Relaxed surfaces of SmLiSi (Pnma)

Miller indices refer to the conventional cell with roughly a = 7.2 Å, b = 4.3 Å, c = 8.0 Å. A slab's termination, or an adsorbate's site, needn't be the most stable one. Unless it was free, the lattice is the bulk crystal's, which may come from another functional.

A (102) slab (12 Li, 12 Si and 12 Sm atoms), relaxed in RPBE:
36
Lattice="4.4395 0 0 0 16.6664 0 0 0 25.6475" pbc="T T F"
Li 1.11 0.07 7.73
Sm 3.33 2.617 8.122
Li 3.33 9.763 8.285
Sm 3.33 6.289 9.112
Si 3.33 16.53 9.058
Si 1.11 8.292 9.299
Si 1.11 3.949 9.487
Si 3.33 12.124 9.647
Sm 1.11 14.094 9.556
Li 1.11 10.922 10.067
Sm 1.11 1.044 10.96
Li 3.33 3.807 11.056
Li 1.11 6.482 11.182
Sm 3.33 9.094 11.349
Li 3.33 15.654 11.573
Si 3.33 6.214 12.455
Sm 3.33 12.556 12.467
Si 1.11 14.83 12.634
Si 3.33 1.836 13.013
Sm 1.11 4.11 13.18
Si 1.11 10.452 13.193
Li 1.11 1.012 14.074
Sm 1.11 7.572 14.299
Li 3.33 10.185 14.466
Li 1.11 12.86 14.592
Sm 3.33 15.622 14.687
Li 3.33 5.744 15.581
Si 1.11 4.543 16.001
Sm 3.33 2.572 16.092
Si 3.33 12.717 16.16
Si 3.33 8.374 16.348
Sm 1.11 10.378 16.535
Si 1.11 0.137 16.59
Li 1.11 6.903 17.362
Sm 1.11 14.049 17.525
Li 3.33 16.597 17.917

A (102) slab with H added as an adsorbate (1 H, 24 Li, 24 Si and 24 Sm atoms), relaxed in RPBE with the first 36 atoms held:
73
Lattice="8.879 0 0 0 16.6664 0 0 0 25.6475" pbc="T T F"
Li 1.11 0.07 6.48
Li 5.549 0.07 6.48
Sm 3.33 2.617 6.872
Sm 7.769 2.617 6.872
Li 3.33 9.763 7.035
Li 7.769 9.763 7.035
Si 3.33 16.53 7.808
Si 7.769 16.53 7.808
Sm 3.33 6.289 7.862
Sm 7.769 6.289 7.862
Si 1.11 8.292 8.049
Si 5.549 8.292 8.049
Si 1.11 3.949 8.237
Si 5.549 3.949 8.237
Sm 1.11 14.094 8.306
Sm 5.549 14.094 8.306
Si 3.33 12.124 8.397
Si 7.769 12.124 8.397
Li 1.11 10.922 8.817
Li 5.549 10.922 8.817
Sm 1.11 1.044 9.71
Sm 5.549 1.044 9.71
Li 3.33 3.807 9.806
Li 7.769 3.807 9.806
Li 1.11 6.482 9.932
Li 5.549 6.482 9.932
Sm 3.33 9.094 10.099
Sm 7.769 9.094 10.099
Li 3.33 15.654 10.323
Li 7.769 15.654 10.323
Si 3.33 6.214 11.205
Si 7.769 6.214 11.205
Sm 3.33 12.556 11.217
Sm 7.769 12.556 11.217
Si 1.11 14.83 11.384
Si 5.549 14.83 11.384
Si 3.33 1.83 11.757
Si 7.769 1.848 11.753
Sm 1.11 4.109 11.937
Sm 5.549 4.109 11.937
Si 1.103 10.45 11.936
Si 5.557 10.45 11.936
Li 1.092 1.011 12.816
Li 5.567 1.011 12.816
Sm 1.112 7.578 13.054
Sm 5.547 7.578 13.054
Li 3.33 10.206 13.213
Li 7.769 10.185 13.212
Li 1.07 12.899 13.367
Li 5.589 12.899 13.367
Sm 3.33 15.651 13.399
Sm 7.769 15.585 13.48
Li 3.33 5.743 14.348
Li 7.769 5.742 14.333
Si 3.33 12.661 14.748
Si 1.11 4.537 14.763
Si 5.549 4.537 14.763
Sm 3.33 2.535 14.866
Sm 7.769 2.543 14.859
Si 3.33 8.39 15.089
Si 7.769 8.383 15.085
Si 7.769 12.791 15.065
Si 1.13 0.16 15.303
Si 5.529 0.16 15.303
Sm 1.106 10.421 15.278
Sm 5.553 10.421 15.278
Li 1.107 6.915 16.116
Li 5.552 6.915 16.116
Sm 1.344 14.097 16.341
Sm 5.315 14.097 16.341
Li 7.769 16.446 16.587
Li 3.33 16.526 16.822
H 3.33 14.774 17.499

A (102) slab with CO added as an adsorbate (1 C, 24 Li, 1 O, 24 Si and 24 Sm atoms), relaxed in RPBE with the first 36 atoms held:
74
Lattice="8.879 0 0 0 16.6664 0 0 0 25.6475" pbc="T T F"
Li 1.11 0.07 6.48
Li 5.549 0.07 6.48
Sm 3.33 2.617 6.872
Sm 7.769 2.617 6.872
Li 3.33 9.763 7.035
Li 7.769 9.763 7.035
Si 3.33 16.53 7.808
Si 7.769 16.53 7.808
Sm 3.33 6.289 7.862
Sm 7.769 6.289 7.862
Si 1.11 8.292 8.049
Si 5.549 8.292 8.049
Si 1.11 3.949 8.237
Si 5.549 3.949 8.237
Sm 1.11 14.094 8.306
Sm 5.549 14.094 8.306
Si 3.33 12.124 8.397
Si 7.769 12.124 8.397
Li 1.11 10.922 8.817
Li 5.549 10.922 8.817
Sm 1.11 1.044 9.71
Sm 5.549 1.044 9.71
Li 3.33 3.807 9.806
Li 7.769 3.807 9.806
Li 1.11 6.482 9.932
Li 5.549 6.482 9.932
Sm 3.33 9.094 10.099
Sm 7.769 9.094 10.099
Li 3.33 15.654 10.323
Li 7.769 15.654 10.323
Si 3.33 6.214 11.205
Si 7.769 6.214 11.205
Sm 3.33 12.556 11.217
Sm 7.769 12.556 11.217
Si 1.11 14.83 11.384
Si 5.549 14.83 11.384
Si 3.331 1.843 11.755
Si 7.771 1.823 11.777
Sm 1.106 4.114 11.937
Sm 5.553 4.115 11.932
Si 5.563 10.444 11.864
Si 1.105 10.451 11.932
Li 1.114 0.997 12.828
Li 5.551 1.009 12.836
Sm 1.073 7.604 13.069
Sm 5.584 7.606 13.072
Li 3.361 10.175 13.19
Li 7.747 10.272 13.308
Li 5.616 12.842 13.332
Li 1.035 12.892 13.307
Sm 3.335 15.629 13.437
Sm 7.767 15.594 13.465
Li 3.331 5.746 14.274
Li 7.769 5.747 14.38
Si 3.315 12.691 14.487
Si 1.111 4.539 14.766
Si 5.551 4.533 14.758
Sm 7.773 2.545 14.872
Sm 3.327 2.563 14.857
Si 7.774 12.72 14.965
Si 3.336 8.352 15.054
Si 7.774 8.402 15.128
Si 1.155 0.129 15.339
Si 5.521 0.125 15.347
Sm 1.217 10.425 15.345
Sm 5.425 10.429 15.479
Li 1.101 6.913 16.13
Li 5.56 6.889 16.124
Sm 1.336 13.92 16.306
Sm 5.37 13.913 16.325
C 3.236 12.519 16.594
Li 7.78 16.469 16.629
Li 3.344 16.624 16.725
O 4.337 11.869 17.078

A (102) slab with CO added as an adsorbate (1 C, 24 Li, 1 O, 24 Si and 24 Sm atoms), relaxed in RPBE with the first 36 atoms held:
74
Lattice="8.879 0 0 0 16.6664 0 0 0 25.6475" pbc="T T F"
Li 1.11 0.07 6.48
Li 5.549 0.07 6.48
Sm 3.33 2.617 6.872
Sm 7.769 2.617 6.872
Li 3.33 9.763 7.035
Li 7.769 9.763 7.035
Si 3.33 16.53 7.808
Si 7.769 16.53 7.808
Sm 3.33 6.289 7.862
Sm 7.769 6.289 7.862
Si 1.11 8.292 8.049
Si 5.549 8.292 8.049
Si 1.11 3.949 8.237
Si 5.549 3.949 8.237
Sm 1.11 14.094 8.306
Sm 5.549 14.094 8.306
Si 3.33 12.124 8.397
Si 7.769 12.124 8.397
Li 1.11 10.922 8.817
Li 5.549 10.922 8.817
Sm 1.11 1.044 9.71
Sm 5.549 1.044 9.71
Li 3.33 3.807 9.806
Li 7.769 3.807 9.806
Li 1.11 6.482 9.932
Li 5.549 6.482 9.932
Sm 3.33 9.094 10.099
Sm 7.769 9.094 10.099
Li 3.33 15.654 10.323
Li 7.769 15.654 10.323
Si 3.33 6.214 11.205
Si 7.769 6.214 11.205
Sm 3.33 12.556 11.217
Sm 7.769 12.556 11.217
Si 1.11 14.83 11.384
Si 5.549 14.83 11.384
Si 3.33 1.831 11.772
Si 7.769 1.845 11.753
Sm 1.117 4.116 11.934
Sm 5.543 4.115 11.934
Si 1.126 10.442 11.896
Si 5.532 10.442 11.9
Li 1.119 1 12.833
Li 5.542 1 12.833
Sm 1.166 7.617 13.076
Sm 5.491 7.615 13.074
Li 7.769 10.155 13.151
Li 1.217 12.866 13.31
Li 5.443 12.869 13.311
Li 3.327 10.309 13.36
Sm 7.77 15.643 13.43
Sm 3.33 15.573 13.504
Li 7.769 5.749 14.238
Li 3.329 5.75 14.398
Si 7.769 12.728 14.448
Si 1.111 4.541 14.761
Si 5.548 4.541 14.761
Sm 3.33 2.529 14.885
Sm 7.77 2.563 14.851
Si 7.768 8.335 15.027
Si 3.33 12.709 15.036
Si 3.33 8.41 15.135
Si 1.074 0.14 15.354
Si 5.587 0.138 15.355
Sm 0.89 10.471 15.434
Sm 5.759 10.469 15.425
Li 1.118 6.906 16.126
Li 5.541 6.906 16.126
Sm 0.828 13.914 16.306
Sm 5.837 13.911 16.305
C 7.781 12.14 16.388
Li 3.331 16.396 16.632
Li 7.77 0.023 16.735
O 7.771 13.239 17.37

A (102) slab (24 Li, 24 Si and 24 Sm atoms), relaxed in RPBE with the first 36 atoms held:
72
Lattice="8.879 0 0 0 16.6664 0 0 0 25.6475" pbc="T T F"
Li 1.11 0.07 6.48
Li 5.549 0.07 6.48
Sm 3.33 2.617 6.872
Sm 7.769 2.617 6.872
Li 3.33 9.763 7.035
Li 7.769 9.763 7.035
Si 3.33 16.53 7.808
Si 7.769 16.53 7.808
Sm 3.33 6.289 7.862
Sm 7.769 6.289 7.862
Si 1.11 8.292 8.049
Si 5.549 8.292 8.049
Si 1.11 3.949 8.237
Si 5.549 3.949 8.237
Sm 1.11 14.094 8.306
Sm 5.549 14.094 8.306
Si 3.33 12.124 8.397
Si 7.769 12.124 8.397
Li 1.11 10.922 8.817
Li 5.549 10.922 8.817
Sm 1.11 1.044 9.71
Sm 5.549 1.044 9.71
Li 3.33 3.807 9.806
Li 7.769 3.807 9.806
Li 1.11 6.482 9.932
Li 5.549 6.482 9.932
Sm 3.33 9.094 10.099
Sm 7.769 9.094 10.099
Li 3.33 15.654 10.323
Li 7.769 15.654 10.323
Si 3.33 6.214 11.205
Si 7.769 6.214 11.205
Sm 3.33 12.556 11.217
Sm 7.769 12.556 11.217
Si 1.11 14.83 11.384
Si 5.549 14.83 11.384
Si 3.33 1.837 11.766
Si 7.769 1.839 11.769
Sm 1.109 4.112 11.928
Sm 5.55 4.112 11.928
Si 1.11 10.455 11.945
Si 5.55 10.455 11.944
Li 1.11 1.021 12.829
Li 5.549 1.022 12.829
Sm 1.109 7.573 13.045
Sm 5.551 7.574 13.044
Li 3.33 10.187 13.212
Li 7.769 10.19 13.212
Li 1.108 12.878 13.339
Li 5.552 12.878 13.339
Sm 3.33 15.631 13.433
Sm 7.769 15.63 13.434
Li 3.33 5.743 14.332
Li 7.769 5.744 14.336
Sm 3.329 2.571 14.843
Sm 7.77 2.571 14.844
Si 1.111 4.544 14.755
Si 5.549 4.543 14.755
Si 3.33 12.725 14.897
Si 7.769 12.731 14.908
Si 3.33 8.377 15.089
Si 7.769 8.374 15.089
Si 1.111 0.136 15.338
Si 5.549 0.137 15.338
Sm 1.109 10.384 15.272
Sm 5.55 10.384 15.274
Li 1.11 6.909 16.113
Li 5.55 6.908 16.111
Sm 1.116 14.051 16.275
Sm 5.544 14.051 16.274
Li 3.33 16.594 16.672
Li 7.77 16.591 16.669
